Relaxed structures: Ca(OH)2 on Cu2WS4

In the stack, the two sheets are strained by up to about 3% to share a cell.

The stack (Ca15Cu12H30O30S24W6), relaxed in r2SCAN+rVV10:
117
Lattice="10.7681 0 0 5.3841 15.8515 0 0 0 23.0385" pbc="T T F"
S 1.29 1.276 6.988
S 6.677 1.275 6.987
S 4.096 4.013 6.986
S 9.48 4.013 6.987
S 6.675 6.555 6.988
S 12.061 6.554 6.988
S 4.091 9.296 6.986
S 9.476 9.291 6.984
S 6.672 11.84 6.982
S 12.061 11.838 6.981
S 9.477 14.577 6.985
S 14.86 14.579 6.987
Cu 8.078 0.002 8.297
W 10.766 0.002 8.288
Cu 5.378 2.642 8.295
Cu 10.76 2.642 8.296
Cu 2.698 5.282 8.297
W 5.386 5.284 8.294
Cu 8.082 5.283 8.296
W 10.77 5.284 8.293
Cu 5.382 7.925 8.298
Cu 10.772 7.926 8.295
W 5.379 10.57 8.287
Cu 8.068 10.567 8.289
W 10.769 10.564 8.282
Cu 13.456 10.571 8.294
Cu 5.387 13.208 8.291
Cu 10.779 13.21 8.288
Cu 8.075 15.849 8.293
W 10.772 15.848 8.286
S 4.093 1.259 9.593
S 9.481 1.265 9.613
S 6.672 4.015 9.607
S 12.054 4.013 9.606
S 4.098 6.552 9.61
S 9.48 6.565 9.596
S 6.665 9.3 9.595
S 12.062 9.3 9.599
S 4.094 11.84 9.605
S 9.472 11.851 9.563
S 6.67 14.573 9.586
S 12.07 14.575 9.591
H 7.488 2.28 11.835
H 11.078 2.28 11.838
H 9.29 5.449 11.849
H 2.102 5.453 11.838
H 5.691 5.45 11.844
H 3.901 8.625 11.834
H 11.074 8.625 11.848
H 5.693 11.787 11.839
H 12.87 11.791 11.834
H 14.672 14.966 11.833
H 3.9 2.287 11.852
H 7.492 8.619 11.851
H 9.288 11.787 11.872
H 7.49 14.968 11.857
H 11.074 14.97 11.852
O 3.896 2.283 12.815
O 7.49 2.273 12.799
O 11.079 2.275 12.802
O 2.107 5.45 12.802
O 5.697 5.448 12.808
O 9.279 5.435 12.813
O 3.898 8.617 12.797
O 7.495 8.61 12.814
O 11.073 8.61 12.811
O 5.7 11.789 12.803
O 9.279 11.786 12.835
O 12.871 11.785 12.798
O 7.497 14.959 12.82
O 11.071 14.955 12.816
O 14.666 14.953 12.797
Ca 0.31 0.17 13.933
Ca 3.9 0.171 13.937
Ca 7.487 0.169 13.934
Ca 2.104 3.342 13.935
Ca 5.695 3.343 13.934
Ca 9.283 3.341 13.936
Ca 3.901 6.51 13.932
Ca 7.488 6.509 13.936
Ca 11.077 6.51 13.933
Ca 5.695 9.682 13.932
Ca 9.285 9.682 13.939
Ca 12.871 9.681 13.934
Ca 7.49 12.852 13.938
Ca 11.076 12.853 13.937
Ca 14.669 12.851 13.933
O 2.104 1.237 15.063
O 5.695 1.237 15.063
O 9.283 1.236 15.062
O 3.899 4.407 15.063
O 7.489 4.405 15.064
O 11.079 4.406 15.063
O 5.691 7.578 15.063
O 9.285 7.576 15.064
O 12.875 7.578 15.062
O 3.898 10.748 15.062
O 7.487 10.746 15.064
O 11.083 10.746 15.064
O 5.692 13.918 15.063
O 9.285 13.917 15.066
O 12.873 13.918 15.063
H 2.105 1.228 16.026
H 5.694 1.228 16.026
H 9.284 1.228 16.026
H 3.899 4.398 16.027
H 7.489 4.398 16.027
H 11.078 4.398 16.026
H 5.694 7.569 16.026
H 9.283 7.568 16.027
H 12.873 7.569 16.025
H 3.899 10.739 16.025
H 7.488 10.738 16.027
H 11.079 10.739 16.027
H 5.694 13.909 16.026
H 9.284 13.909 16.029
H 12.873 13.909 16.026
